Relaxed structures from a DFT study of As on Si's site at the extrinsic stacking fault on (111) in Si (Fd-3m)

They can include metastable forms, forms that only their symmetry keeps from distorting, and reference structures, such as a clean host or a free molecule. Many lattices were held, and may come from another functional. Learned potentials proposed many of the starting structures, and made any amorphous part.

A periodic cell with the fault and a point defect at one site (1 As and 239 Si atoms), relaxed in r2SCAN:
240
Lattice="11.54 -6.6626 0 0 13.3252 0 0 0 31.4439" pbc="T T T"
Si 5.77 -3.331 2.34
Si 9.617 -3.331 2.339
Si 0.001 0 2.34
Si 3.847 0 2.34
Si 7.694 0 2.339
Si 1.924 3.331 2.34
Si 5.771 3.331 2.34
Si 9.617 3.331 2.34
Si 0.001 6.663 2.34
Si 3.847 6.663 2.34
Si 7.694 6.663 2.34
Si 1.924 9.994 2.34
Si 7.694 -4.442 3.125
Si 1.924 -1.11 3.124
Si 5.771 -1.11 3.125
Si 9.617 -1.11 3.125
Si 0.001 2.221 3.124
Si 3.847 2.221 3.125
Si 7.694 2.221 3.125
Si 1.924 5.552 3.125
Si 5.77 5.552 3.125
Si 9.617 5.552 3.124
Si 0.001 8.884 3.125
Si 3.847 8.884 3.125
Si 7.693 -4.441 5.48
Si 1.924 -1.11 5.48
Si 5.77 -1.11 5.481
Si 9.617 -1.11 5.481
Si 0.001 2.221 5.48
Si 3.847 2.221 5.481
Si 7.693 2.221 5.481
Si 1.924 5.553 5.481
Si 5.77 5.552 5.481
Si 9.617 5.552 5.48
Si 0 8.884 5.481
Si 3.847 8.884 5.481
Si 9.618 -5.552 6.264
Si 3.847 -2.22 6.265
Si 7.694 -2.221 6.265
Si 1.923 1.11 6.265
Si 5.77 1.111 6.265
Si 9.617 1.111 6.265
Si 0 4.442 6.265
Si 3.847 4.442 6.265
Si 7.694 4.442 6.265
Si 1.924 7.774 6.265
Si 5.77 7.773 6.265
Si 0 11.105 6.265
Si 9.617 -5.552 8.62
Si 3.847 -2.221 8.62
Si 7.693 -2.22 8.621
Si 1.924 1.111 8.621
Si 5.77 1.11 8.621
Si 9.616 1.11 8.621
Si 0 4.443 8.62
Si 3.847 4.443 8.621
Si 7.693 4.442 8.62
Si 1.924 7.773 8.621
Si 5.77 7.773 8.621
Si 0 11.104 8.621
Si 5.77 -3.331 9.404
Si 9.617 -3.331 9.403
Si 0 0 9.402
Si 3.846 0 9.404
Si 7.693 0 9.405
Si 1.923 3.332 9.404
Si 5.77 3.331 9.404
Si 9.617 3.332 9.404
Si 0 6.664 9.404
Si 3.847 6.663 9.405
Si 7.694 6.663 9.403
Si 1.923 9.995 9.404
Si 5.768 -3.33 11.757
Si 9.612 -3.329 11.757
Si 0 0 11.76
Si 3.851 0.003 11.758
Si 7.693 0 11.759
Si 1.928 3.334 11.758
Si 5.772 3.333 11.757
Si 9.618 3.326 11.758
Si 0 6.66 11.757
Si 3.847 6.663 11.759
Si 7.689 6.666 11.757
Si 1.923 9.988 11.758
Si 7.691 -4.441 12.543
Si 1.927 -1.113 12.533
Si 5.77 -1.111 12.544
Si 9.616 -1.11 12.544
Si 0 2.224 12.533
Si 3.849 2.223 12.543
Si 7.694 2.221 12.544
Si 1.924 5.552 12.544
Si 5.77 5.552 12.544
Si 9.614 5.55 12.534
Si 0 8.88 12.543
Si 3.847 8.883 12.544
Si 7.687 -4.438 14.914
Si 1.984 -1.145 14.9
Si 5.77 -1.112 14.915
Si 9.618 -1.111 14.914
Si 3.854 2.225 14.914
Si 7.692 2.221 14.915
Si 0.001 2.29 14.9
Si 9.557 5.517 14.9
Si 1.923 5.553 14.915
Si 5.771 5.551 14.915
Si 0 8.875 14.914
Si 3.848 8.884 14.915
Si 5.766 -3.329 15.708
Si 9.6 -3.327 15.716
As 0.001 0 15.705
Si 3.86 0.013 15.716
Si 7.694 -0.001 15.706
Si 1.942 3.336 15.716
Si 5.775 3.334 15.709
Si 9.621 3.313 15.716
Si 0 6.656 15.709
Si 3.847 6.663 15.706
Si 7.681 6.676 15.716
Si 1.919 9.976 15.716
Si 5.772 -3.332 18.059
Si 9.617 -3.323 18.064
Si 0 0 18.123
Si 3.855 -0.004 18.065
Si 7.693 0 18.057
Si 1.924 3.34 18.065
Si 5.769 3.331 18.059
Si 9.61 3.327 18.064
Si 0 6.664 18.059
Si 3.847 6.663 18.057
Si 7.687 6.658 18.064
Si 1.932 9.989 18.064
Si 9.601 -5.542 18.845
Si 3.851 -2.223 18.85
Si 7.69 -2.218 18.848
Si 1.94 1.12 18.844
Si 5.775 1.112 18.848
Si 9.616 1.106 18.848
Si 0 4.446 18.85
Si 3.85 4.445 18.848
Si 7.69 4.44 18.85
Si 1.925 7.768 18.848
Si 5.766 7.774 18.848
Si 0.001 11.086 18.844
Si 9.618 -5.553 21.222
Si 3.847 -2.221 21.222
Si 7.693 -2.22 21.221
Si 1.923 1.11 21.221
Si 5.771 1.111 21.221
Si 9.616 1.109 21.221
Si 0 4.442 21.222
Si 3.847 4.443 21.221
Si 7.693 4.441 21.222
Si 1.924 7.772 21.221
Si 5.77 7.773 21.221
Si 0 11.106 21.221
Si 5.77 -3.332 22.009
Si 9.617 -3.33 22.007
Si 0.001 0 22.008
Si 3.848 0 22.007
Si 7.693 0 22.009
Si 1.924 3.333 22.007
Si 5.77 3.331 22.008
Si 9.616 3.33 22.007
Si 0 6.663 22.009
Si 3.847 6.664 22.009
Si 7.693 6.662 22.007
Si 1.924 9.993 22.007
Si 5.77 -3.332 24.362
Si 9.617 -3.332 24.361
Si 0 0 24.363
Si 3.846 0.001 24.361
Si 7.693 0 24.362
Si 1.924 3.331 24.361
Si 5.77 3.331 24.362
Si 9.617 3.331 24.361
Si 0 6.662 24.362
Si 3.847 6.663 24.363
Si 7.694 6.663 24.361
Si 1.922 9.994 24.361
Si 7.693 -4.442 25.146
Si 1.924 -1.111 25.146
Si 5.769 -1.11 25.145
Si 9.616 -1.111 25.145
Si 0 2.221 25.146
Si 3.847 2.221 25.146
Si 7.694 2.221 25.145
Si 1.923 5.552 25.145
Si 5.77 5.552 25.145
Si 9.617 5.552 25.146
Si 0 8.883 25.146
Si 3.846 8.884 25.145
Si 7.694 -4.442 27.502
Si 1.923 -1.111 27.502
Si 5.77 -1.11 27.501
Si 9.617 -1.111 27.501
Si 0 2.22 27.501
Si 3.847 2.221 27.502
Si 7.694 2.221 27.501
Si 1.924 5.552 27.501
Si 5.77 5.552 27.501
Si 9.617 5.552 27.501
Si 0 8.883 27.502
Si 3.846 8.883 27.501
Si 9.617 -5.552 28.286
Si 3.847 -2.221 28.286
Si 7.693 -2.221 28.286
Si 1.924 1.11 28.286
Si 5.77 1.111 28.286
Si 9.617 1.11 28.286
Si 0 4.441 28.286
Si 3.847 4.441 28.286
Si 7.693 4.441 28.286
Si 1.923 7.772 28.286
Si 5.77 7.773 28.286
Si 0 11.104 28.286
Si 9.617 -5.552 30.642
Si 3.847 -2.221 30.642
Si 7.694 -2.221 30.642
Si 1.924 1.11 30.642
Si 5.771 1.11 30.642
Si 9.617 1.11 30.642
Si 0.001 4.441 30.642
Si 3.847 4.442 30.642
Si 7.694 4.442 30.642
Si 1.924 7.773 30.642
Si 5.77 7.773 30.642
Si 0 11.104 30.642
Si 5.771 -3.331 31.428
Si 9.617 -3.331 31.427
Si 0 0 31.427
Si 3.847 0 31.427
Si 7.694 0 31.428
Si 1.924 3.331 31.427
Si 5.77 3.331 31.428
Si 9.617 3.331 31.427
Si 0 6.662 31.428
Si 3.847 6.662 31.428
Si 7.693 6.663 31.427
Si 1.924 9.994 31.427

A periodic cell with the fault and a point defect at one site (1 As and 239 Si atoms), relaxed in r2SCAN:
240
Lattice="11.54 -6.6626 0 0 13.3252 0 0 0 31.4439" pbc="T T T"
Si 5.77 -3.331 2.34
Si 9.617 -3.332 2.34
Si 0 -0.001 2.341
Si 3.847 0 2.34
Si 7.694 -0.001 2.341
Si 1.924 3.331 2.34
Si 5.77 3.331 2.341
Si 9.617 3.331 2.34
Si 0.001 6.662 2.34
Si 3.847 6.663 2.341
Si 7.693 6.662 2.34
Si 1.924 9.994 2.34
Si 7.694 -4.442 3.124
Si 1.924 -1.111 3.125
Si 5.77 -1.111 3.125
Si 9.618 -1.111 3.126
Si 0.001 2.22 3.125
Si 3.847 2.22 3.125
Si 7.694 2.22 3.126
Si 1.924 5.552 3.125
Si 5.77 5.552 3.126
Si 9.616 5.551 3.126
Si 0 8.883 3.124
Si 3.847 8.884 3.126
Si 7.694 -4.442 5.48
Si 1.924 -1.111 5.481
Si 5.771 -1.111 5.481
Si 9.618 -1.111 5.482
Si 0.001 2.221 5.481
Si 3.847 2.22 5.481
Si 7.693 2.22 5.482
Si 1.924 5.552 5.481
Si 5.77 5.552 5.482
Si 9.616 5.551 5.482
Si 0 8.883 5.479
Si 3.847 8.885 5.482
Si 9.617 -5.552 6.264
Si 3.847 -2.219 6.268
Si 7.694 -2.222 6.264
Si 1.924 1.11 6.266
Si 5.77 1.11 6.265
Si 9.618 1.11 6.264
Si 0.002 4.441 6.268
Si 3.847 4.441 6.265
Si 7.692 4.44 6.267
Si 1.924 7.773 6.264
Si 5.771 7.773 6.264
Si 0 11.104 6.264
Si 9.617 -5.552 8.62
Si 3.847 -2.221 8.625
Si 7.694 -2.222 8.619
Si 1.922 1.109 8.622
Si 5.772 1.109 8.622
Si 9.618 1.111 8.62
Si 0 4.442 8.625
Si 3.847 4.443 8.622
Si 7.694 4.441 8.624
Si 1.923 7.773 8.619
Si 5.771 7.773 8.62
Si 0 11.104 8.62
Si 5.771 -3.332 9.403
Si 9.616 -3.332 9.404
Si 3.847 0.004 9.405
Si 7.696 -0.002 9.401
Si 1.927 3.329 9.405
Si 5.767 3.329 9.404
Si 9.618 3.331 9.404
Si 0 6.664 9.404
Si 3.847 6.665 9.402
Si 7.694 6.663 9.404
Si 11.538 6.661 9.402
Si 1.923 9.993 9.403
Si 9.611 -3.33 11.757
Si 3.846 -0.02 11.765
Si 7.697 -0.002 11.754
Si 11.536 0.003 11.757
Si 1.906 3.341 11.765
Si 5.788 3.341 11.763
Si 9.621 3.333 11.757
Si 3.847 6.666 11.754
Si 7.698 6.665 11.757
Si 11.537 6.661 11.754
Si 1.922 9.988 11.757
Si 5.771 9.988 11.757
Si 7.693 -4.443 12.546
Si 11.531 -4.446 12.54
Si 5.778 -1.117 12.54
Si 9.617 -1.111 12.544
Si 3.847 2.221 12.483
Si 7.702 2.217 12.54
Si 1.922 5.562 12.541
Si 5.771 5.562 12.54
Si 9.616 5.551 12.545
Si 0 8.883 12.546
Si 3.847 8.884 12.544
Si 1.915 12.208 12.54
Si 11.527 -4.456 14.909
Si 7.693 -4.442 14.917
Si 5.788 -1.115 14.908
Si 9.621 -1.113 14.916
As 3.846 2.219 14.923
Si 7.705 2.206 14.909
Si 9.612 5.549 14.916
Si 1.929 5.57 14.909
Si 5.764 5.57 14.909
Si 0 8.883 14.917
Si 3.847 8.888 14.916
Si 1.905 12.21 14.908
Si 9.616 -3.33 15.709
Si 3.847 -0.068 15.726
Si 7.701 -0.005 15.713
Si 11.538 0 15.709
Si 9.617 3.332 15.71
Si 1.866 3.364 15.726
Si 5.828 3.363 15.724
Si 3.846 6.671 15.713
Si 7.695 6.662 15.71
Si 11.532 6.658 15.713
Si 1.924 9.992 15.709
Si 5.769 9.992 15.709
Si 5.772 -3.332 18.059
Si 9.616 -3.334 18.059
Si 3.847 0.005 18.076
Si 7.698 -0.004 18.062
Si 1.928 3.328 18.076
Si 5.765 3.328 18.075
Si 9.617 3.329 18.06
Si 0.001 6.664 18.059
Si 3.846 6.668 18.062
Si 7.692 6.663 18.06
Si 11.535 6.659 18.062
Si 1.921 9.994 18.059
Si 7.694 -2.223 18.847
Si 11.536 -2.219 18.843
Si 9.618 1.109 18.847
Si 3.847 4.45 18.85
Si 7.697 4.443 18.843
Si 1.923 7.774 18.847
Si 5.77 7.774 18.848
Si 9.615 7.772 18.848
Si -0.001 11.103 18.848
Si 3.847 11.1 18.843
Si 1.916 1.106 18.85
Si 5.777 1.106 18.85
Si 9.617 -5.553 21.221
Si 3.847 -2.22 21.219
Si 7.694 -2.221 21.221
Si 1.923 1.11 21.224
Si 5.77 1.11 21.224
Si 9.617 1.11 21.221
Si 0.001 4.441 21.219
Si 3.847 4.442 21.224
Si 7.693 4.441 21.219
Si 1.924 7.773 21.221
Si 5.77 7.773 21.221
Si 0 11.104 21.221
Si 5.77 -3.331 22.006
Si 9.617 -3.331 22.007
Si 3.847 -0.001 22.009
Si 7.695 -0.001 22.008
Si 1.923 3.331 22.009
Si 5.771 3.331 22.009
Si 9.617 3.331 22.007
Si 0 6.662 22.006
Si 3.847 6.664 22.008
Si 7.694 6.662 22.007
Si 1.924 9.994 22.007
Si -0.001 13.324 22.008
Si 5.77 -3.331 24.361
Si 9.618 -3.331 24.361
Si 0.001 0 24.363
Si 3.847 0 24.363
Si 7.694 0 24.362
Si 1.924 3.331 24.363
Si 5.77 3.331 24.363
Si 9.617 3.332 24.361
Si 0 6.662 24.361
Si 3.847 6.662 24.362
Si 7.694 6.662 24.361
Si 1.924 9.994 24.361
Si 7.694 -4.442 25.144
Si 1.924 -1.111 25.146
Si 5.771 -1.111 25.146
Si 9.617 -1.11 25.145
Si 0 2.221 25.146
Si 3.847 2.221 25.147
Si 7.694 2.221 25.146
Si 1.924 5.553 25.146
Si 5.771 5.553 25.146
Si 9.617 5.552 25.146
Si 0 8.883 25.144
Si 3.847 8.884 25.145
Si 7.694 -4.442 27.501
Si 1.924 -1.11 27.502
Si 5.771 -1.11 27.502
Si 9.617 -1.111 27.501
Si 0 2.221 27.502
Si 3.847 2.221 27.503
Si 7.694 2.221 27.502
Si 1.924 5.552 27.502
Si 5.77 5.552 27.502
Si 9.617 5.552 27.502
Si 0 8.883 27.501
Si 3.847 8.883 27.501
Si 9.617 -5.552 28.286
Si 3.847 -2.221 28.286
Si 7.694 -2.221 28.286
Si 1.924 1.11 28.287
Si 5.771 1.11 28.287
Si 9.617 1.11 28.286
Si 0.001 4.442 28.286
Si 3.847 4.442 28.287
Si 7.694 4.442 28.287
Si 1.924 7.773 28.286
Si 5.77 7.773 28.286
Si 0 11.104 28.286
Si 9.617 -5.553 30.642
Si 3.847 -2.221 30.642
Si 7.694 -2.221 30.642
Si 1.923 1.11 30.643
Si 5.771 1.11 30.643
Si 9.617 1.11 30.642
Si 0 4.442 30.642
Si 3.847 4.442 30.643
Si 7.693 4.442 30.643
Si 1.924 7.773 30.642
Si 5.77 7.773 30.643
Si 0 11.104 30.642
Si 5.77 -3.331 31.428
Si 9.617 -3.332 31.428
Si 0 0 31.428
Si 3.847 0 31.428
Si 7.694 -0.001 31.428
Si 1.924 3.331 31.428
Si 5.77 3.331 31.429
Si 9.617 3.331 31.428
Si 0 6.662 31.428
Si 3.847 6.663 31.428
Si 7.693 6.662 31.428
Si 1.924 9.994 31.428

A periodic cell with the fault and a point defect at one site (1 As and 239 Si atoms), relaxed in r2SCAN:
240
Lattice="11.54 -6.6626 0 0 13.3252 0 0 0 31.4439" pbc="T T T"
Si 5.77 -3.332 2.341
Si 9.617 -3.332 2.34
Si 0 -0.001 2.341
Si 3.847 -0.001 2.341
Si 7.694 -0.001 2.342
Si 1.923 3.331 2.341
Si 5.77 3.331 2.341
Si 9.617 3.331 2.34
Si 0 6.662 2.34
Si 3.847 6.663 2.341
Si 7.694 6.662 2.34
Si 1.924 9.993 2.34
Si 7.693 -4.442 3.124
Si 1.923 -1.111 3.125
Si 5.77 -1.111 3.125
Si 9.617 -1.111 3.127
Si 0 2.22 3.125
Si 3.847 2.221 3.124
Si 7.694 2.221 3.125
Si 1.923 5.552 3.125
Si 5.77 5.552 3.125
Si 9.616 5.551 3.126
Si 0 8.883 3.124
Si 3.847 8.884 3.127
Si 7.693 -4.442 5.48
Si 11.539 -4.442 5.481
Si 5.77 -1.112 5.481
Si 9.617 -1.112 5.483
Si 3.846 2.22 5.48
Si 7.695 2.22 5.481
Si 1.923 5.552 5.481
Si 5.771 5.552 5.481
Si 9.616 5.551 5.483
Si 0 8.883 5.479
Si 3.847 8.884 5.483
Si 1.923 12.213 5.481
Si 3.846 -2.219 6.267
Si 7.694 -2.223 6.264
Si 1.923 1.11 6.261
Si 5.77 1.11 6.261
Si 9.618 1.11 6.264
Si 0.002 4.44 6.267
Si 3.847 4.441 6.261
Si 7.691 4.44 6.267
Si 1.923 7.773 6.264
Si 5.77 7.773 6.264
Si 9.615 7.772 6.264
Si -0.001 11.103 6.264
Si 7.694 -2.223 8.619
Si 11.536 -2.22 8.625
Si 1.916 1.106 8.617
Si 5.776 1.105 8.616
Si 9.618 1.109 8.619
Si 3.846 4.448 8.617
Si 7.696 4.442 8.625
Si 11.538 4.44 8.619
Si 1.922 7.774 8.619
Si 5.77 7.773 8.619
Si 9.614 7.772 8.619
Si 3.846 11.1 8.625
Si 5.771 -3.332 9.405
Si 9.616 -3.334 9.405
Si 3.846 0.005 9.389
Si 7.698 -0.004 9.402
Si 1.928 3.328 9.389
Si 5.764 3.327 9.389
Si 9.617 3.329 9.405
Si 0.001 6.663 9.404
Si 3.846 6.667 9.402
Si 7.692 6.663 9.404
Si 11.534 6.659 9.402
Si 1.921 9.993 9.405
Si 3.846 -0.069 11.742
Si 1.864 3.365 11.741
Si 5.827 3.365 11.742
Si 9.615 -3.331 11.757
Si 7.7 -0.005 11.753
Si 11.537 0 11.756
Si 9.616 3.332 11.757
Si 3.846 6.67 11.753
Si 7.694 6.661 11.756
Si 11.532 6.657 11.753
Si 1.924 9.992 11.757
Si 5.769 9.991 11.756
Si 9.62 -1.113 12.55
As 3.845 2.22 12.544
Si -0.001 8.883 12.549
Si 3.846 8.887 12.55
Si 7.693 8.882 12.549
Si 11.527 -4.457 12.557
Si 5.788 -1.116 12.557
Si 7.705 2.206 12.557
Si 9.612 5.549 12.55
Si 1.928 5.57 12.557
Si 5.764 5.57 12.558
Si 1.904 12.21 12.557
Si 7.692 -4.442 14.92
Si 11.53 -4.446 14.926
Si 5.778 -1.116 14.925
Si 9.618 -1.111 14.921
Si 7.702 2.216 14.926
Si 1.923 5.562 14.926
Si 5.771 5.561 14.926
Si 9.616 5.551 14.921
Si 0 8.883 14.92
Si 3.846 8.884 14.921
Si 1.915 12.208 14.926
Si 3.847 2.22 14.984
Si 9.611 -3.33 15.709
Si 3.846 -0.02 15.702
Si 7.696 -0.002 15.711
Si 11.536 0.003 15.709
Si 1.906 3.34 15.701
Si 5.788 3.341 15.703
Si 9.621 3.333 15.709
Si 3.847 6.666 15.711
Si 7.697 6.665 15.709
Si 11.537 6.661 15.711
Si 1.922 9.989 15.709
Si 5.77 9.989 15.709
Si 5.771 -3.332 18.06
Si 9.616 -3.332 18.06
Si 3.847 0.003 18.059
Si 7.696 -0.001 18.062
Si 1.926 3.329 18.059
Si 5.767 3.329 18.06
Si 9.618 3.331 18.06
Si 0 6.664 18.06
Si 3.847 6.665 18.062
Si 7.694 6.663 18.06
Si 11.538 6.662 18.061
Si 1.923 9.994 18.06
Si 9.616 -5.552 18.847
Si 3.847 -2.222 18.842
Si 7.694 -2.222 18.847
Si 1.922 1.11 18.844
Si 5.772 1.109 18.845
Si 9.617 1.111 18.847
Si 0 4.442 18.842
Si 3.847 4.443 18.844
Si 7.694 4.442 18.843
Si 1.923 7.774 18.847
Si 5.771 7.773 18.847
Si 0 11.104 18.847
Si 9.617 -5.553 21.22
Si 3.847 -2.22 21.217
Si 7.694 -2.221 21.221
Si 1.924 1.11 21.219
Si 5.77 1.11 21.22
Si 9.617 1.11 21.22
Si 0.001 4.441 21.217
Si 3.847 4.441 21.219
Si 7.692 4.441 21.218
Si 1.924 7.773 21.221
Si 5.77 7.772 21.22
Si 0 11.104 21.22
Si 5.77 -3.332 22.007
Si 9.618 -3.331 22.007
Si 0.001 0 22.007
Si 3.847 0 22.007
Si 7.694 0 22.008
Si 1.924 3.331 22.007
Si 5.77 3.331 22.007
Si 9.616 3.331 22.007
Si 0 6.662 22.007
Si 3.847 6.662 22.007
Si 7.694 6.661 22.007
Si 1.924 9.994 22.007
Si 5.77 -3.332 24.361
Si 9.617 -3.331 24.361
Si 0.001 0 24.362
Si 3.847 0 24.362
Si 7.693 0 24.362
Si 1.924 3.331 24.362
Si 5.77 3.331 24.362
Si 9.616 3.331 24.361
Si 0 6.662 24.361
Si 3.847 6.661 24.362
Si 7.693 6.662 24.361
Si 1.924 9.994 24.361
Si 7.693 -4.442 25.145
Si 1.924 -1.111 25.146
Si 5.77 -1.111 25.146
Si 9.616 -1.111 25.146
Si 0 2.22 25.146
Si 3.847 2.22 25.147
Si 7.693 2.22 25.146
Si 1.923 5.552 25.146
Si 5.77 5.551 25.146
Si 9.617 5.552 25.145
Si 0 8.883 25.145
Si 3.847 8.882 25.146
Si 7.693 -4.442 27.501
Si 1.924 -1.111 27.502
Si 5.77 -1.111 27.502
Si 9.616 -1.111 27.502
Si 0 2.221 27.502
Si 3.847 2.22 27.503
Si 7.693 2.22 27.502
Si 1.923 5.551 27.502
Si 5.77 5.551 27.502
Si 9.617 5.552 27.501
Si 0 8.883 27.501
Si 3.847 8.883 27.502
Si 9.617 -5.553 28.286
Si 3.847 -2.222 28.287
Si 7.693 -2.222 28.287
Si 1.923 1.11 28.287
Si 5.77 1.11 28.288
Si 9.617 1.11 28.287
Si 0 4.441 28.287
Si 3.847 4.441 28.287
Si 7.693 4.441 28.286
Si 1.923 7.772 28.286
Si 5.77 7.772 28.286
Si 0 11.104 28.286
Si 9.617 -5.553 30.642
Si 3.847 -2.221 30.643
Si 7.693 -2.221 30.643
Si 1.923 1.11 30.644
Si 5.77 1.11 30.644
Si 9.617 1.11 30.643
Si 0 4.441 30.643
Si 3.847 4.442 30.644
Si 7.693 4.441 30.642
Si 1.923 7.772 30.643
Si 5.77 7.773 30.643
Si 0 11.104 30.642
Si 5.77 -3.332 31.429
Si 9.617 -3.332 31.428
Si -0.001 -0.001 31.429
Si 3.847 -0.001 31.429
Si 7.694 -0.001 31.429
Si 1.923 3.331 31.428
Si 5.77 3.331 31.429
Si 9.617 3.331 31.428
Si 0 6.662 31.428
Si 3.847 6.663 31.429
Si 7.693 6.662 31.428
Si 1.923 9.993 31.428

A periodic cell with the fault and a point defect at one site (1 As and 239 Si atoms), relaxed in r2SCAN:
240
Lattice="11.54 -6.6626 0 0 13.3252 0 0 0 31.4439" pbc="T T T"
Si 5.771 -3.332 2.342
Si 9.617 -3.332 2.341
Si 0 -0.001 2.339
Si 3.847 0 2.341
Si 7.694 -0.001 2.34
Si 1.924 3.331 2.34
Si 5.77 3.33 2.342
Si 9.617 3.33 2.34
Si 0.001 6.662 2.341
Si 3.847 6.662 2.34
Si 7.694 6.662 2.341
Si 1.924 9.993 2.34
Si 7.695 -4.443 3.127
Si 1.924 -1.111 3.124
Si 5.771 -1.111 3.125
Si 9.617 -1.111 3.125
Si 0 2.22 3.124
Si 3.846 2.22 3.127
Si 7.694 2.22 3.124
Si 1.924 5.551 3.124
Si 5.77 5.552 3.125
Si 9.617 5.551 3.124
Si 0.001 8.884 3.126
Si 3.847 8.883 3.125
Si 7.693 -4.442 5.483
Si 1.925 -1.112 5.48
Si 5.771 -1.111 5.48
Si 9.617 -1.11 5.48
Si 0 2.222 5.48
Si 3.848 2.221 5.482
Si 7.693 2.22 5.48
Si 1.924 5.552 5.48
Si 5.77 5.551 5.48
Si 9.615 5.551 5.48
Si 0 8.882 5.482
Si 3.848 8.883 5.48
Si 9.62 -5.555 6.262
Si 3.848 -2.222 6.263
Si 7.694 -2.22 6.264
Si 1.921 1.108 6.262
Si 5.771 1.11 6.264
Si 9.616 1.109 6.264
Si 0.001 4.443 6.262
Si 3.847 4.442 6.264
Si 7.692 4.44 6.263
Si 1.925 7.772 6.264
Si 5.77 7.772 6.264
Si 0 11.107 6.262
Si 9.6 -5.543 8.621
Si 3.85 -2.223 8.617
Si 7.69 -2.218 8.619
Si 1.94 1.12 8.621
Si 5.774 1.111 8.619
Si 9.616 1.105 8.619
Si 0 4.445 8.616
Si 3.85 4.445 8.619
Si 7.69 4.439 8.617
Si 1.925 7.768 8.618
Si 5.766 7.774 8.619
Si 0 11.085 8.621
Si 0 0 9.335
Si 5.771 -3.332 9.404
Si 9.616 -3.323 9.399
Si 3.854 -0.004 9.399
Si 7.693 0 9.407
Si 1.924 3.339 9.399
Si 5.769 3.33 9.404
Si 9.61 3.326 9.399
Si 0 6.664 9.404
Si 3.847 6.662 9.407
Si 7.686 6.659 9.399
Si 1.93 9.989 9.399
Si 9.6 -3.328 11.749
Si 3.859 0.012 11.749
Si 1.94 3.334 11.749
Si 9.622 3.315 11.749
Si 7.681 6.675 11.749
Si 1.918 9.977 11.749
Si 5.765 -3.329 11.757
As 0 -0.001 11.759
Si 7.694 0 11.76
Si 5.774 3.333 11.757
Si 0 6.656 11.757
Si 3.847 6.662 11.76
Si 7.687 -4.439 12.551
Si 1.983 -1.146 12.566
Si 5.77 -1.112 12.551
Si 9.618 -1.112 12.55
Si 3.853 2.224 12.551
Si 7.693 2.222 12.551
Si 0 2.289 12.567
Si 9.557 5.517 12.567
Si 1.922 5.551 12.551
Si 5.771 5.551 12.551
Si 0 8.875 12.551
Si 3.847 8.884 12.551
Si 7.692 -4.441 14.922
Si 1.926 -1.113 14.933
Si 5.771 -1.112 14.921
Si 9.617 -1.111 14.921
Si 0 2.224 14.933
Si 3.849 2.221 14.922
Si 7.693 2.22 14.921
Si 9.615 5.549 14.933
Si 1.923 5.552 14.921
Si 5.77 5.551 14.922
Si 0 8.881 14.922
Si 3.847 8.882 14.921
Si 5.769 -3.331 15.708
Si 9.612 -3.329 15.708
Si 0 -0.001 15.706
Si 3.852 0.002 15.708
Si 7.693 -0.001 15.706
Si 1.929 3.334 15.708
Si 5.772 3.331 15.708
Si 9.617 3.325 15.708
Si 0 6.66 15.708
Si 3.847 6.662 15.707
Si 7.689 6.665 15.707
Si 1.923 9.988 15.708
Si 5.77 -3.332 18.06
Si 9.617 -3.332 18.06
Si 0 0 18.063
Si 3.847 -0.001 18.06
Si 7.694 -0.001 18.058
Si 1.923 3.331 18.06
Si 5.77 3.33 18.06
Si 9.616 3.331 18.06
Si 0 6.662 18.059
Si 3.847 6.662 18.058
Si 7.694 6.661 18.06
Si 1.924 9.994 18.06
Si 9.616 -5.552 18.846
Si 3.848 -2.222 18.846
Si 7.694 -2.221 18.845
Si 1.924 1.11 18.846
Si 5.771 1.109 18.845
Si 9.616 1.11 18.845
Si 0 4.442 18.846
Si 3.847 4.442 18.845
Si 7.693 4.441 18.846
Si 1.924 7.772 18.845
Si 5.77 7.772 18.845
Si 0 11.103 18.846
Si 9.617 -5.553 21.22
Si 3.846 -2.221 21.22
Si 7.693 -2.221 21.219
Si 1.923 1.11 21.22
Si 5.77 1.11 21.22
Si 9.616 1.11 21.219
Si 0 4.441 21.22
Si 3.846 4.442 21.22
Si 7.694 4.442 21.22
Si 1.923 7.773 21.22
Si 5.77 7.773 21.219
Si 0 11.104 21.22
Si 5.77 -3.332 22.008
Si 9.616 -3.332 22.008
Si 0 0 22.009
Si 3.847 0 22.008
Si 7.693 0 22.008
Si 1.923 3.331 22.008
Si 5.77 3.331 22.008
Si 9.616 3.331 22.008
Si 0 6.662 22.008
Si 3.846 6.662 22.008
Si 7.693 6.663 22.008
Si 1.923 9.993 22.008
Si 5.769 -3.331 24.362
Si 9.616 -3.332 24.362
Si 0 0 24.363
Si 3.846 0 24.362
Si 7.693 0 24.362
Si 1.923 3.331 24.362
Si 5.77 3.332 24.362
Si 9.616 3.331 24.362
Si -0.001 6.662 24.362
Si 3.846 6.663 24.362
Si 7.693 6.663 24.362
Si 1.923 9.994 24.362
Si 7.693 -4.442 25.147
Si 1.923 -1.111 25.147
Si 5.77 -1.11 25.147
Si 9.616 -1.111 25.146
Si 0 2.221 25.146
Si 3.846 2.221 25.146
Si 7.693 2.221 25.147
Si 1.923 5.552 25.146
Si 5.77 5.552 25.147
Si 9.616 5.552 25.147
Si 0 8.883 25.146
Si 3.846 8.883 25.147
Si 7.693 -4.442 27.503
Si 1.923 -1.111 27.502
Si 5.77 -1.111 27.503
Si 9.616 -1.111 27.502
Si 0 2.22 27.502
Si 3.847 2.221 27.502
Si 7.693 2.221 27.502
Si 1.923 5.552 27.502
Si 5.77 5.552 27.503
Si 9.616 5.552 27.502
Si 0 8.883 27.502
Si 3.846 8.883 27.503
Si 9.617 -5.552 28.287
Si 3.847 -2.221 28.288
Si 7.693 -2.221 28.288
Si 1.923 1.11 28.287
Si 5.77 1.11 28.288
Si 9.617 1.11 28.287
Si 0 4.442 28.287
Si 3.847 4.441 28.287
Si 7.693 4.441 28.288
Si 1.923 7.773 28.287
Si 5.77 7.773 28.288
Si 0 11.104 28.287
Si 9.617 -5.553 30.643
Si 3.847 -2.221 30.644
Si 7.693 -2.222 30.643
Si 1.924 1.11 30.643
Si 5.77 1.11 30.643
Si 9.617 1.11 30.643
Si 0 4.441 30.643
Si 3.847 4.441 30.643
Si 7.693 4.441 30.644
Si 1.923 7.772 30.643
Si 5.77 7.773 30.644
Si 0 11.104 30.643
Si 5.77 -3.332 31.43
Si 9.617 -3.332 31.428
Si 0 0 31.427
Si 3.847 0 31.428
Si 7.694 -0.001 31.428
Si 1.924 3.331 31.428
Si 5.77 3.331 31.429
Si 9.617 3.331 31.428
Si 0 6.662 31.429
Si 3.847 6.662 31.428
Si 7.694 6.662 31.429
Si 1.923 9.993 31.428
